Relaxed crystal structures

Ta3Nb2S2 (I4/mmm), relaxed in r2SCAN+rVV10:
{"group": "I4/mmm", "cell": {"a": 3.31, "c": 21.806}, "sites": [["Ta", "2a", 0, 0, 0], ["Ta", "4e", 0, 0, 0.4259], ["Nb", "4e", 0, 0, 0.1549], ["S", "4e", 0, 0, 0.3027]]}

Nb2W3S2 (I4/mmm), relaxed in r2SCAN+rVV10:
{"group": "I4/mmm", "cell": {"a": 3.253, "c": 21.871}, "sites": [["W", "2a", 0, 0, 0], ["W", "4e", 0, 0, 0.4313], ["Nb", "4e", 0, 0, 0.1446], ["S", "4e", 0, 0, 0.3096]]}

Ta8NbS (P4/nmm), relaxed in r2SCAN+rVV10:
{"group": "P4/nmm", "origin": 2, "cell": {"a": 3.302, "c": 32.324}, "sites": [["Ta", "2c", 0.25, 0.25, 0.0255], ["Ta", "2c", 0.25, 0.25, 0.9236], ["Ta", "2c", 0.25, 0.25, 0.1272], ["Ta", "2c", 0.25, 0.25, 0.8219], ["Ta", "2c", 0.25, 0.25, 0.2284], ["Ta", "2c", 0.25, 0.25, 0.721], ["Ta", "2c", 0.25, 0.25, 0.3305], ["Ta", "2c", 0.25, 0.25, 0.6198], ["Nb", "2c", 0.25, 0.25, 0.4341], ["S", "2c", 0.25, 0.25, 0.5366]]}

Ta5S2 (I4/mmm), no spin, relaxed in r2SCAN+rVV10:
{"group": "I4/mmm", "cell": {"a": 3.297, "c": 21.869}, "sites": [["Ta", "2a", 0, 0, 0], ["Ta", "4e", 0, 0, 0.426], ["Ta", "4e", 0, 0, 0.153], ["S", "4e", 0, 0, 0.3024]]}

Nb2W7S (P4/nmm), relaxed in r2SCAN+rVV10:
{"group": "P4/nmm", "origin": 2, "cell": {"a": 3.201, "c": 31.474}, "sites": [["W", "2c", 0.25, 0.25, 0.0249], ["W", "2c", 0.25, 0.25, 0.9253], ["W", "2c", 0.25, 0.25, 0.1244], ["W", "2c", 0.25, 0.25, 0.8257], ["W", "2c", 0.25, 0.25, 0.2239], ["W", "2c", 0.25, 0.25, 0.7259], ["W", "2c", 0.25, 0.25, 0.3236], ["Nb", "2c", 0.25, 0.25, 0.626], ["Nb", "2c", 0.25, 0.25, 0.4302], ["S", "2c", 0.25, 0.25, 0.5384]]}

Nb5S2 (I4/mmm), no spin, relaxed in r2SCAN+rVV10:
{"group": "I4/mmm", "cell": {"a": 3.316, "c": 21.821}, "sites": [["Nb", "2a", 0, 0, 0], ["Nb", "4e", 0, 0, 0.4259], ["Nb", "4e", 0, 0, 0.1549], ["S", "4e", 0, 0, 0.3027]]}

Nb12Re5S2 (I4/mmm), relaxed in r2SCAN+rVV10:
{"group": "I4/mmm", "cell": {"a": 3.232, "c": 60.46}, "sites": [["Re", "2a", 0, 0, 0], ["Nb", "4e", 0, 0, 0.4741], ["Nb", "4e", 0, 0, 0.0543], ["Re", "4e", 0, 0, 0.4199], ["Nb", "4e", 0, 0, 0.106], ["Nb", "4e", 0, 0, 0.3655], ["Re", "4e", 0, 0, 0.1604], ["Nb", "4e", 0, 0, 0.3142], ["Nb", "4e", 0, 0, 0.2154], ["S", "4e", 0, 0, 0.269]]}

Nb8SeS (P4/nmm), relaxed in r2SCAN+rVV10:
{"group": "P4/nmm", "origin": 2, "cell": {"a": 3.326, "c": 32.566}, "sites": [["S", "2c", 0.25, 0.25, 0.0367], ["Nb", "2c", 0.25, 0.25, 0.9344], ["Nb", "2c", 0.25, 0.25, 0.1188], ["Nb", "2c", 0.25, 0.25, 0.8319], ["Nb", "2c", 0.25, 0.25, 0.2189], ["Nb", "2c", 0.25, 0.25, 0.7314], ["Nb", "2c", 0.25, 0.25, 0.3194], ["Nb", "2c", 0.25, 0.25, 0.6314], ["Nb", "2c", 0.25, 0.25, 0.4196], ["Se", "2c", 0.25, 0.25, 0.5433]]}

Ta7NbS2 (P4/nmm), relaxed in r2SCAN+rVV10:
{"group": "P4/nmm", "origin": 2, "cell": {"a": 3.3, "c": 31.909}, "sites": [["S", "2c", 0.25, 0.25, 0.0371], ["Nb", "2c", 0.25, 0.25, 0.9332], ["Ta", "2c", 0.25, 0.25, 0.1215], ["Ta", "2c", 0.25, 0.25, 0.828], ["Ta", "2c", 0.25, 0.25, 0.224], ["Ta", "2c", 0.25, 0.25, 0.7247], ["Ta", "2c", 0.25, 0.25, 0.3274], ["Ta", "2c", 0.25, 0.25, 0.6223], ["Ta", "2c", 0.25, 0.25, 0.4312], ["S", "2c", 0.25, 0.25, 0.5377]]}
